Relaxed structures from a DFT study of Sc on Si's site at the single Shockley stacking fault (3,1) on (0001) in SiC (P63mc); 4H polytype

They can include metastable forms, forms that only their symmetry keeps from distorting, and reference structures, such as a clean host or a free molecule. Many lattices were held, and may come from another functional. Learned potentials proposed many of the starting structures, and made any amorphous part.

A periodic cell with the fault and a point defect at one site (144 C, 1 Sc and 143 Si atoms, charge -1), relaxed in r2SCAN:
288
Lattice="9.2277 -5.3276 0 0 10.6552 0 -1.538 -0.8879 30.2142" pbc="T T T"
Si 4.615 -2.664 0.002
Si 7.691 -2.664 0.004
Si 0.001 0 0.002
Si 3.077 -0.001 0.002
Si 6.153 -0.001 0.002
Si 1.539 2.663 0.002
Si 4.615 2.663 0.001
Si 7.691 2.663 0.002
Si 0.001 5.327 0.002
Si 3.077 5.328 0.002
Si 6.153 5.328 0.002
Si 1.539 7.991 0.004
C 4.615 -2.664 1.898
C 7.691 -2.664 1.9
C 0.001 0 1.898
C 3.077 0 1.898
C 6.153 0 1.898
C 1.539 2.664 1.898
C 4.615 2.664 1.898
C 7.691 2.664 1.898
C 0.001 5.327 1.898
C 3.077 5.328 1.898
C 6.153 5.328 1.898
C 1.539 7.991 1.9
Si 7.691 -4.44 2.519
Si 3.077 -1.776 2.519
Si 6.153 -1.776 2.519
Si 1.539 0.888 2.519
Si 4.615 0.888 2.518
Si 7.691 0.888 2.519
Si 0.001 3.551 2.519
Si 3.077 3.552 2.518
Si 6.153 3.552 2.518
Si 1.539 6.215 2.519
Si 4.615 6.215 2.519
Si 0.001 8.879 2.519
C 7.691 -4.44 4.407
C 3.077 -1.776 4.407
C 6.153 -1.776 4.407
C 1.539 0.888 4.406
C 4.615 0.888 4.406
C 7.691 0.888 4.407
C 0.001 3.552 4.407
C 3.077 3.551 4.406
C 6.153 3.551 4.406
C 1.539 6.215 4.407
C 4.615 6.215 4.406
C 0.001 8.879 4.407
Si 6.153 -3.552 5.037
Si 1.539 -0.888 5.037
Si 4.615 -0.888 5.037
Si 7.691 -0.888 5.037
Si 0.001 1.776 5.037
Si 3.077 1.776 5.036
Si 6.153 1.776 5.036
Si 1.539 4.439 5.037
Si 4.615 4.439 5.036
Si 7.69 4.439 5.037
Si 0.001 7.103 5.037
Si 3.077 7.103 5.037
C 6.152 -3.552 6.928
C 1.538 -0.888 6.928
C 4.614 -0.888 6.928
C 7.69 -0.889 6.928
C 0 1.775 6.928
C 3.076 1.775 6.928
C 6.152 1.775 6.928
C 1.538 4.439 6.928
C 4.614 4.439 6.928
C 7.69 4.439 6.928
C 0 7.103 6.928
C 3.076 7.103 6.928
Si 7.69 -4.44 7.553
Si 3.076 -1.776 7.553
Si 6.152 -1.776 7.553
Si 1.538 0.887 7.554
Si 4.614 0.887 7.554
Si 7.69 0.887 7.553
Si 0.001 3.551 7.553
Si 3.076 3.551 7.554
Si 6.152 3.551 7.553
Si 1.538 6.215 7.553
Si 4.614 6.215 7.553
Si 0 8.879 7.553
C 7.69 -4.44 9.437
C 3.076 -1.776 9.436
C 6.152 -1.776 9.437
C 1.539 0.888 9.437
C 4.614 0.888 9.438
C 7.69 0.887 9.437
C 0.001 3.551 9.437
C 3.076 3.551 9.437
C 6.151 3.551 9.437
C 1.539 6.215 9.437
C 4.614 6.215 9.437
C 0 8.879 9.437
Si 4.614 -2.664 10.07
Si 7.691 -2.664 10.07
Si 0.001 0 10.072
Si 3.076 0 10.073
Si 6.151 0 10.072
Si 1.539 2.663 10.073
Si 4.614 2.663 10.073
Si 7.69 2.663 10.07
Si 0.001 5.327 10.07
Si 3.076 5.327 10.072
Si 6.152 5.327 10.07
Si 1.538 7.992 10.07
C 4.615 -2.663 11.957
C 7.691 -2.664 11.957
C 0.002 0.001 11.961
C 3.077 0.001 11.961
C 6.151 0.001 11.961
C 1.539 2.664 11.961
C 4.614 2.664 11.961
C 7.69 2.663 11.957
C 0.002 5.327 11.957
C 3.076 5.326 11.961
C 6.152 5.327 11.957
C 1.539 7.993 11.957
Si 7.689 -4.441 12.587
Si 3.077 -1.776 12.589
Si 6.154 -1.776 12.587
Si 1.541 0.889 12.594
Si 4.613 0.889 12.594
Si 7.692 0.887 12.587
Si 3.077 3.55 12.594
Si 0.001 3.552 12.589
Si 6.153 3.552 12.589
Si 1.539 6.217 12.587
Si 4.614 6.217 12.587
Si -0.001 8.879 12.587
C 7.688 -4.442 14.465
C 3.077 -1.775 14.469
C 6.157 -1.777 14.465
C 1.541 0.889 14.478
C 4.613 0.889 14.478
C 7.694 0.886 14.465
C 0.001 3.552 14.469
C 3.077 3.55 14.478
C 6.153 3.552 14.469
C 1.54 6.22 14.465
C 4.614 6.22 14.465
C -0.003 8.878 14.465
Si 6.153 -3.551 15.1
Si 1.533 -0.891 15.098
Si 4.62 -0.891 15.098
Si 7.692 -0.889 15.103
Si -0.005 1.773 15.098
Si 3.077 1.776 15.131
Si 6.158 1.773 15.098
Si 1.539 4.446 15.098
Si 4.615 4.446 15.098
Si 7.689 4.439 15.103
Si 0.001 7.104 15.1
Si 3.077 7.106 15.103
C 6.152 -3.551 16.98
C 1.526 -0.897 16.969
C 4.627 -0.898 16.969
C 7.692 -0.889 16.986
C -0.014 1.77 16.969
C 3.077 1.776 17.034
C 6.167 1.77 16.969
C 7.689 4.439 16.986
C 1.536 4.455 16.969
C 4.617 4.455 16.969
C 0.001 7.104 16.98
C 3.076 7.105 16.986
Si 4.618 -2.669 17.624
Si 7.684 -2.664 17.624
Si 0.002 0.001 17.618
Si 3.076 -0.048 17.617
Si 6.151 0.001 17.618
Si 1.497 2.688 17.617
Si 4.656 2.688 17.617
Si 7.696 2.663 17.624
Si -0.002 5.333 17.624
Si 3.077 5.326 17.618
Si 6.155 5.333 17.624
Si 1.535 7.987 17.624
C 3.076 -0.236 19.433
C 1.333 2.781 19.433
C 4.819 2.782 19.433
C 4.627 -2.703 19.515
C 7.65 -2.656 19.515
C 0.008 0.004 19.511
C 6.144 0.004 19.511
C 7.73 2.672 19.516
C 3.076 5.318 19.511
C -0.027 5.358 19.515
C 6.179 5.358 19.516
C 1.524 7.953 19.515
Si 6.152 -3.552 20.148
Si 1.541 -0.927 20.13
Si 4.611 -0.927 20.13
Si 7.681 -0.884 20.137
Si -0.032 1.798 20.13
Sc 3.076 1.776 20.062
Si 6.184 1.798 20.13
Si 7.698 4.444 20.138
Si 1.503 4.456 20.13
Si 4.65 4.456 20.13
Si 0 7.103 20.148
Si 3.076 7.094 20.137
C 6.151 -3.552 22.046
C 1.539 -0.893 22.037
C 4.612 -0.893 22.037
C 7.688 -0.888 22.038
C -0.003 1.779 22.038
C 6.155 1.779 22.037
C 1.533 4.44 22.037
C 4.618 4.44 22.037
C 7.691 4.44 22.038
C 0 7.103 22.046
C 3.076 7.101 22.038
C 3.076 1.775 22.202
Si 4.612 -2.664 22.66
Si 7.69 -2.663 22.66
Si 0.003 0.001 22.652
Si 3.076 0.005 22.678
Si 6.148 0.002 22.652
Si 1.543 2.66 22.678
Si 4.609 2.66 22.678
Si 7.689 2.665 22.66
Si -0.001 5.326 22.66
Si 3.076 5.323 22.652
Si 6.152 5.326 22.66
Si 1.539 7.991 22.66
C 4.612 -2.668 24.556
C 7.688 -2.662 24.556
C 0.002 0.001 24.551
C 3.076 -0.019 24.577
C 6.15 0.001 24.551
C 1.522 2.672 24.577
C 4.629 2.672 24.577
C 7.692 2.666 24.556
C -0.003 5.327 24.556
C 3.076 5.325 24.551
C 6.155 5.327 24.556
C 1.539 7.988 24.556
Si 7.692 -4.438 25.178
Si 3.076 -1.783 25.19
Si 6.149 -1.776 25.177
Si 1.54 0.888 25.182
Si 4.612 0.888 25.182
Si 7.688 0.889 25.178
Si 3.076 3.549 25.182
Si -0.006 3.555 25.19
Si 6.158 3.554 25.19
Si 1.537 6.212 25.177
Si 4.614 6.212 25.177
Si 0.003 8.88 25.178
C 7.691 -4.439 27.079
C 3.076 -1.782 27.088
C 6.15 -1.776 27.079
C 1.538 0.887 27.083
C 4.615 0.887 27.083
C 7.689 0.889 27.079
C -0.005 3.554 27.088
C 3.076 3.552 27.083
C 6.157 3.554 27.088
C 1.538 6.213 27.079
C 4.615 6.213 27.079
C 0.002 8.879 27.079
Si 4.615 -2.667 27.699
Si 7.688 -2.663 27.699
Si 0.001 0 27.697
Si 3.076 -0.002 27.697
Si 6.152 0 27.697
Si 1.537 2.664 27.697
Si 4.616 2.664 27.697
Si 7.692 2.664 27.699
Si -0.001 5.329 27.699
Si 3.076 5.326 27.697
Si 6.154 5.328 27.699
Si 1.538 7.989 27.699
C 4.616 -2.665 29.591
C 7.689 -2.664 29.591
C 0 -0.001 29.59
C 3.077 -0.001 29.59
C 6.153 -0.001 29.59
C 1.538 2.664 29.59
C 4.615 2.664 29.59
C 7.692 2.663 29.591
C 0 5.328 29.591
C 3.077 5.328 29.59
C 6.153 5.328 29.591
C 1.538 7.99 29.591

A periodic cell with the fault and a point defect at one site (144 C, 1 Sc and 143 Si atoms, charge -1), relaxed in r2SCAN:
288
Lattice="9.2277 -5.3276 0 0 10.6552 0 -1.538 -0.8879 30.2142" pbc="T T T"
Si 6.159 0.001 0.003
Si 9.226 0.005 0.004
Si 7.689 2.659 0.004
Si 3.081 5.332 0.004
Si 6.148 5.328 0.004
Si 4.618 7.987 0.003
C 3.278 -0.116 1.812
C 1.539 2.896 1.812
C 9.028 5.211 1.812
C 4.64 -2.693 1.896
C 7.698 -2.668 1.889
C 6.191 -0.007 1.896
C 7.666 2.634 1.896
C 4.608 2.66 1.89
C 6.115 5.321 1.896
C -0.012 5.364 1.896
C 3.09 5.364 1.896
C 1.539 7.999 1.889
Sc 1.539 0.888 2.449
Si 7.66 -4.459 2.505
Si 3.109 -1.793 2.505
Si 6.161 -1.78 2.513
Si 4.646 0.868 2.505
Si 7.691 0.888 2.522
Si 6.145 3.547 2.513
Si 0.003 3.588 2.505
Si 3.076 3.588 2.505
Si 1.539 6.225 2.513
Si 4.615 6.216 2.522
Si -0.031 8.862 2.505
C 7.688 -4.44 4.408
C 3.077 -1.777 4.407
C 6.154 -1.777 4.409
C 4.616 0.888 4.407
C 7.69 0.888 4.414
C 0 3.553 4.407
C 3.077 3.553 4.407
C 6.151 3.551 4.409
C 1.538 6.217 4.409
C 4.614 6.215 4.414
C -0.001 8.878 4.407
C 1.538 0.888 4.591
Si 6.153 -3.553 5.036
Si 4.612 -0.887 5.033
Si 7.692 -0.889 5.036
Si 6.15 1.774 5.036
Si 1.538 4.437 5.033
Si 4.612 4.439 5.036
Si 7.692 4.441 5.034
Si 0 7.105 5.036
Si 3.077 7.105 5.036
Si 1.538 -0.884 5.057
Si 0.004 1.774 5.058
Si 3.072 1.773 5.057
C 6.148 -3.551 6.937
C 4.611 -0.887 6.937
C 7.686 -0.887 6.937
C 6.153 1.777 6.937
C 1.537 4.437 6.937
C 4.615 4.441 6.937
C 7.691 4.44 6.938
C -0.001 7.1 6.937
C 3.075 7.1 6.937
C 1.537 -0.909 6.96
C -0.019 1.786 6.96
C 3.093 1.786 6.96
Si 1.537 0.887 7.54
Si 7.685 -4.438 7.561
Si 3.075 -1.781 7.561
Si 6.149 -1.775 7.553
Si 4.617 0.89 7.561
Si 7.689 0.888 7.553
Si -0.005 3.553 7.561
Si 3.079 3.553 7.561
Si 6.153 3.552 7.553
Si 1.537 6.213 7.553
Si 4.613 6.215 7.553
Si 0 8.874 7.561
C 6.151 -1.777 9.448
C 1.537 0.888 9.445
C 7.688 0.888 9.448
C 6.15 3.551 9.448
C 1.537 6.216 9.448
C 4.612 6.215 9.448
C 7.685 -4.442 9.453
C 3.078 -1.778 9.453
C 4.616 0.886 9.454
C -0.001 3.555 9.453
C 3.075 3.555 9.453
C -0.005 8.877 9.453
Si 4.614 -2.665 10.075
Si 7.689 -2.664 10.074
Si -0.001 0 10.072
Si 3.074 0 10.072
Si 6.152 -0.001 10.075
Si 1.537 2.663 10.072
Si 4.612 2.663 10.074
Si 7.687 2.663 10.075
Si -0.001 5.329 10.075
Si 3.074 5.329 10.075
Si 6.149 5.326 10.075
Si 1.537 7.991 10.074
C 4.614 -2.664 11.972
C 7.689 -2.664 11.972
C -0.001 0 11.971
C 3.075 0 11.971
C 6.152 -0.001 11.973
C 1.537 2.664 11.971
C 4.613 2.664 11.972
C 7.687 2.663 11.972
C -0.001 5.329 11.972
C 3.075 5.329 11.973
C 6.15 5.327 11.972
C 1.537 7.991 11.972
Si 7.689 -4.44 12.59
Si 3.075 -1.776 12.59
Si 6.151 -1.776 12.591
Si 1.537 0.888 12.59
Si 4.613 0.888 12.59
Si 7.689 0.888 12.592
Si -0.001 3.552 12.59
Si 3.074 3.552 12.59
Si 6.15 3.552 12.591
Si 1.537 6.216 12.591
Si 4.613 6.216 12.592
Si -0.001 8.879 12.59
C 7.689 -4.439 14.481
C 3.075 -1.775 14.481
C 6.151 -1.775 14.482
C 1.537 0.888 14.481
C 4.613 0.888 14.481
C 7.689 0.888 14.482
C -0.001 3.552 14.481
C 3.075 3.552 14.481
C 6.151 3.552 14.482
C 1.537 6.216 14.482
C 4.613 6.216 14.482
C -0.001 8.88 14.481
Si 6.151 -3.551 15.104
Si 1.537 -0.887 15.103
Si 4.613 -0.887 15.104
Si 7.689 -0.888 15.104
Si -0.001 1.776 15.103
Si 3.075 1.776 15.103
Si 6.151 1.776 15.104
Si 1.537 4.44 15.104
Si 4.613 4.44 15.104
Si 7.689 4.44 15.104
Si -0.001 7.104 15.104
Si 3.075 7.104 15.104
C 6.152 -3.551 16.992
C 1.538 -0.887 16.992
C 4.614 -0.887 16.992
C 7.69 -0.887 16.992
C 0 1.777 16.992
C 3.076 1.777 16.992
C 6.152 1.777 16.992
C 1.538 4.441 16.992
C 4.614 4.441 16.992
C 7.689 4.441 16.992
C 0 7.104 16.992
C 3.076 7.105 16.992
Si 4.614 -2.663 17.621
Si 7.69 -2.663 17.622
Si 0 0.001 17.621
Si 3.076 0.001 17.622
Si 6.152 0.001 17.621
Si 1.538 2.665 17.621
Si 4.614 2.665 17.621
Si 7.69 2.665 17.622
Si 0 5.328 17.622
Si 3.075 5.329 17.621
Si 6.152 5.329 17.622
Si 1.538 7.993 17.621
C 4.614 -2.663 19.512
C 7.69 -2.663 19.512
C 0 0.001 19.513
C 3.076 0.001 19.512
C 6.152 0.001 19.512
C 1.538 2.664 19.512
C 4.614 2.665 19.512
C 7.69 2.665 19.512
C 0 5.328 19.512
C 3.076 5.329 19.512
C 6.152 5.329 19.512
C 1.538 7.993 19.512
Si 6.152 -3.551 20.143
Si 1.538 -0.887 20.143
Si 4.614 -0.887 20.143
Si 7.69 -0.888 20.143
Si 0 1.777 20.144
Si 3.076 1.777 20.143
Si 6.152 1.777 20.143
Si 1.538 4.44 20.143
Si 4.614 4.441 20.143
Si 7.69 4.441 20.143
Si 0 7.104 20.143
Si 3.076 7.105 20.143
C 6.152 -3.551 22.032
C 1.538 -0.887 22.033
C 4.614 -0.887 22.032
C 7.69 -0.888 22.031
C 0 1.776 22.033
C 3.076 1.777 22.032
C 6.153 1.777 22.032
C 1.538 4.44 22.032
C 4.615 4.441 22.031
C 7.69 4.44 22.033
C 0 7.104 22.032
C 3.075 7.104 22.032
Si 4.614 -2.663 22.659
Si 7.69 -2.664 22.661
Si 0 0.001 22.662
Si 3.076 0.001 22.661
Si 6.152 0.001 22.658
Si 1.538 2.664 22.661
Si 4.615 2.665 22.659
Si 7.691 2.665 22.661
Si 0 5.328 22.659
Si 3.076 5.328 22.658
Si 6.153 5.329 22.661
Si 1.538 7.992 22.661
C 4.614 -2.663 24.539
C 7.69 -2.664 24.543
C 0.001 0 24.544
C 3.076 0.001 24.543
C 6.153 0 24.538
C 1.539 2.663 24.543
C 4.616 2.665 24.539
C 7.692 2.664 24.543
C 0.001 5.327 24.539
C 3.077 5.328 24.538
C 6.153 5.329 24.543
C 1.538 7.992 24.543
Si 7.692 -4.44 25.183
Si 3.077 -1.775 25.178
Si 6.151 -1.775 25.175
Si 1.537 0.887 25.183
Si 4.616 0.89 25.175
Si 7.691 0.886 25.175
Si 0.001 3.552 25.178
Si 3.079 3.553 25.175
Si 6.153 3.552 25.178
Si 1.538 6.214 25.175
Si 4.613 6.218 25.175
Si 0.001 8.882 25.183
C 7.693 -4.44 27.072
C 3.077 -1.775 27.064
C 6.149 -1.774 27.06
C 1.538 0.887 27.072
C 4.619 0.891 27.06
C 7.692 0.884 27.06
C 0.002 3.551 27.063
C 3.082 3.554 27.06
C 6.154 3.553 27.064
C 1.539 6.212 27.06
C 4.612 6.219 27.06
C 0.001 8.882 27.072
Si 4.613 -2.662 27.696
Si 7.686 -2.66 27.691
Si 0.002 0 27.724
Si 3.083 0.004 27.691
Si 6.154 0 27.694
Si 1.545 2.668 27.691
Si 4.618 2.665 27.696
Si 7.691 2.658 27.691
Si 0.002 5.325 27.696
Si 3.077 5.328 27.694
Si 6.147 5.331 27.691
Si 1.54 7.985 27.691
C 4.614 -2.662 29.579
C 7.679 -2.654 29.561
C 0.001 0 29.624
C 3.092 0.006 29.561
C 6.154 0 29.573
C 7.689 2.649 29.561
C 1.552 2.673 29.561
C 4.618 2.665 29.579
C 0.002 5.326 29.579
C 3.078 5.328 29.573
C 6.139 5.334 29.561
C 1.542 7.977 29.561
Si 6.155 -3.552 30.21
Si 1.58 -0.911 30.21
Si 0.002 1.823 30.21
Si 3.077 1.776 30.21
Si 7.65 4.416 30.21
Si 0.002 7.105 30.21

A periodic cell with the fault and a point defect at one site (144 C, 1 Sc and 143 Si atoms, charge -1), relaxed in r2SCAN:
288
Lattice="9.2277 -5.3276 0 0 10.6552 0 -1.538 -0.8879 30.2142" pbc="T T T"
Sc 0.002 0.002 0.002
Si 6.154 0.002 -0.002
Si 3.078 5.329 -0.002
C 4.614 -2.661 1.896
C 7.688 -2.664 1.897
C 3.079 0.006 1.897
C 6.154 0.002 1.9
C 1.544 2.664 1.897
C 4.617 2.667 1.896
C 7.695 2.663 1.897
C 0.002 5.327 1.897
C 3.078 5.329 1.899
C 6.153 5.334 1.897
C 1.536 7.99 1.897
C 0.002 0.002 2.113
Si 3.074 -1.772 2.51
Si 6.153 -1.776 2.517
Si 4.615 0.891 2.517
Si 7.693 0.89 2.517
Si 0.002 3.548 2.51
Si 3.078 3.552 2.517
Si 6.158 3.556 2.51
Si 1.538 6.217 2.517
Si 4.616 6.218 2.517
Si 7.692 -4.438 2.553
Si 1.54 0.889 2.553
Si 0.002 8.881 2.553
C 7.672 -4.428 4.447
C 3.075 -1.774 4.41
C 6.149 -1.774 4.414
C 1.558 0.9 4.447
C 4.618 0.892 4.414
C 7.692 0.885 4.414
C 0.001 3.55 4.41
C 3.081 3.553 4.414
C 6.155 3.554 4.41
C 1.538 6.213 4.414
C 4.613 6.22 4.414
C 0.001 8.858 4.447
Si 1.538 -0.887 5.045
Si 4.613 -0.885 5.036
Si 7.69 -0.89 5.036
Si 0.001 1.776 5.045
Si 6.156 1.777 5.036
Si 1.54 4.438 5.036
Si 4.617 4.443 5.036
Si 7.691 4.441 5.045
Si 3.074 7.105 5.036
Si 6.144 -3.546 5.052
Si 3.086 1.782 5.053
Si 0.001 7.094 5.052
C 6.145 -3.548 6.948
C 1.539 -0.888 6.944
C 4.613 -0.886 6.937
C 7.689 -0.89 6.937
C 0 1.777 6.944
C 3.083 1.78 6.949
C 6.154 1.776 6.937
C 1.539 4.438 6.937
C 4.615 4.442 6.937
C 7.689 4.439 6.944
C 0 7.096 6.948
C 3.074 7.104 6.937
Si 7.688 -4.438 7.557
Si 3.076 -1.776 7.556
Si 6.149 -1.774 7.558
Si 1.54 0.889 7.557
Si 4.617 0.889 7.558
Si 7.689 0.885 7.558
Si 0 3.551 7.556
Si 3.078 3.554 7.558
Si 6.152 3.552 7.556
Si 1.538 6.213 7.558
Si 4.611 6.217 7.558
Si 0 8.877 7.557
C 7.689 -4.44 9.449
C 3.076 -1.777 9.448
C 6.151 -1.775 9.45
C 1.538 0.888 9.449
C 4.615 0.887 9.45
C 7.688 0.887 9.45
C 0 3.552 9.448
C 3.076 3.553 9.45
C 6.151 3.551 9.448
C 1.539 6.214 9.45
C 4.612 6.215 9.449
C 0 8.878 9.449
Si 4.614 -2.664 10.074
Si 7.689 -2.664 10.074
Si 0 0 10.073
Si 3.076 0 10.074
Si 6.152 0 10.077
Si 1.538 2.664 10.074
Si 4.613 2.663 10.075
Si 7.689 2.663 10.074
Si 0 5.327 10.074
Si 3.076 5.327 10.077
Si 6.151 5.327 10.074
Si 1.538 7.991 10.074
C 4.614 -2.664 11.97
C 7.69 -2.664 11.969
C 0 0 11.969
C 3.076 0 11.969
C 6.152 0 11.971
C 1.538 2.664 11.969
C 4.614 2.663 11.97
C 7.689 2.663 11.969
C 0 5.328 11.97
C 3.076 5.327 11.971
C 6.151 5.327 11.969
C 1.538 7.991 11.969
Si 7.69 -4.44 12.59
Si 3.076 -1.776 12.59
Si 6.152 -1.776 12.59
Si 1.538 0.888 12.59
Si 4.614 0.888 12.591
Si 7.69 0.888 12.591
Si 0 3.552 12.59
Si 3.076 3.551 12.591
Si 6.152 3.551 12.59
Si 1.538 6.216 12.591
Si 4.614 6.215 12.59
Si 0 8.879 12.59
C 7.69 -4.44 14.478
C 3.076 -1.776 14.478
C 6.152 -1.776 14.478
C 1.538 0.888 14.478
C 4.614 0.888 14.478
C 7.69 0.888 14.478
C 0 3.552 14.478
C 3.076 3.552 14.478
C 6.152 3.552 14.478
C 1.538 6.216 14.478
C 4.614 6.216 14.478
C 0 8.879 14.478
Si 6.152 -3.552 15.103
Si 1.538 -0.888 15.102
Si 4.614 -0.888 15.103
Si 7.69 -0.888 15.102
Si 0 1.776 15.102
Si 3.076 1.776 15.103
Si 6.152 1.776 15.103
Si 1.538 4.44 15.103
Si 4.614 4.44 15.103
Si 7.69 4.44 15.102
Si 0 7.104 15.103
Si 3.076 7.104 15.102
C 6.152 -3.552 16.988
C 1.538 -0.888 16.988
C 4.614 -0.888 16.988
C 7.69 -0.888 16.988
C 0 1.776 16.988
C 3.076 1.776 16.988
C 6.152 1.776 16.988
C 1.538 4.44 16.988
C 4.614 4.44 16.988
C 7.69 4.44 16.988
C 0 7.104 16.988
C 3.076 7.104 16.988
Si 4.614 -2.664 17.619
Si 7.69 -2.664 17.619
Si 0 0 17.62
Si 3.075 0 17.619
Si 6.152 0 17.619
Si 1.538 2.663 17.619
Si 4.614 2.664 17.62
Si 7.69 2.664 17.62
Si 0 5.328 17.619
Si 3.076 5.328 17.619
Si 6.152 5.327 17.62
Si 1.538 7.992 17.62
C 4.614 -2.664 19.507
C 7.689 -2.664 19.508
C -0.001 0 19.508
C 3.075 0 19.507
C 6.152 0 19.507
C 1.537 2.663 19.507
C 4.614 2.664 19.508
C 7.689 2.664 19.508
C -0.001 5.328 19.507
C 3.076 5.328 19.507
C 6.151 5.327 19.509
C 1.537 7.992 19.508
Si 6.151 -3.552 20.141
Si 1.537 -0.888 20.141
Si 4.613 -0.888 20.138
Si 7.689 -0.888 20.14
Si -0.001 1.776 20.141
Si 3.076 1.776 20.14
Si 6.151 1.776 20.141
Si 1.538 4.44 20.138
Si 4.613 4.44 20.141
Si 7.689 4.44 20.142
Si -0.001 7.104 20.141
Si 3.075 7.104 20.14
C 6.151 -3.551 22.028
C 1.538 -0.888 22.028
C 4.613 -0.888 22.022
C 7.689 -0.888 22.027
C 0 1.776 22.028
C 3.076 1.776 22.027
C 6.151 1.776 22.029
C 1.538 4.44 22.022
C 4.613 4.44 22.028
C 7.689 4.44 22.029
C 0 7.104 22.028
C 3.075 7.104 22.027
Si 4.613 -2.661 22.655
Si 7.689 -2.664 22.659
Si 0 0 22.66
Si 3.078 0 22.655
Si 6.15 -0.001 22.655
Si 1.538 2.666 22.655
Si 4.614 2.664 22.659
Si 7.69 2.664 22.66
Si 0.001 5.326 22.655
Si 3.073 5.327 22.655
Si 6.152 5.328 22.66
Si 1.538 7.992 22.659
C 4.612 -2.658 24.532
C 7.69 -2.664 24.539
C 0.003 0.002 24.54
C 3.081 0 24.532
C 6.149 -0.004 24.532
C 1.541 2.669 24.532
C 4.615 2.665 24.539
C 7.69 2.662 24.54
C 0.003 5.324 24.532
C 3.071 5.328 24.532
C 6.15 5.33 24.54
C 1.538 7.992 24.539
Si 7.69 -4.439 25.181
Si 3.075 -1.773 25.176
Si 6.151 -1.778 25.176
Si 1.548 0.895 25.164
Si 4.617 0.889 25.176
Si 7.69 0.877 25.164
Si 0.002 3.55 25.176
Si 3.078 3.555 25.176
Si 6.153 3.553 25.18
Si 1.536 6.216 25.176
Si 4.605 6.222 25.164
Si 0 8.88 25.18
C 1.562 0.902 27.034
C 7.691 0.863 27.034
C 4.593 6.23 27.034
C 7.691 -4.441 27.067
C 3.072 -1.768 27.065
C 6.15 -1.782 27.065
C 4.623 0.89 27.065
C 0.004 3.546 27.065
C 3.082 3.559 27.065
C 6.155 3.554 27.067
C 1.531 6.218 27.065
C -0.001 8.882 27.067
Si 4.606 -2.66 27.695
Si 7.691 -2.67 27.699
Si 0.031 0.018 27.686
Si 3.084 0.009 27.695
Si 6.156 -0.008 27.695
Si 7.691 2.631 27.686
Si 1.549 2.667 27.695
Si 4.621 2.669 27.699
Si -0.002 5.32 27.695
Si 3.071 5.336 27.695
Si 6.124 5.346 27.686
Si 1.533 7.997 27.699
C 0.179 0.104 29.509
C 7.692 2.461 29.509
C 5.977 5.431 29.509
C 7.692 -2.672 29.585
C 4.59 -2.637 29.582
C 3.112 0.011 29.582
C 6.145 -0.033 29.582
C 1.565 2.691 29.582
C 4.624 2.67 29.585
C 0.011 5.295 29.582
C 3.043 5.339 29.582
C 1.531 7.998 29.585
Si 3.067 -3.544 30.21
Si 6.12 -3.54 30.2
Si 1.565 -0.862 30.2
Si 6.162 1.743 30.2
Si 0.036 1.787 30.2
Si 3.088 1.783 30.21
Si -1.536 4.43 30.21
Si 4.59 4.466 30.2
Si -0.006 7.071 30.2
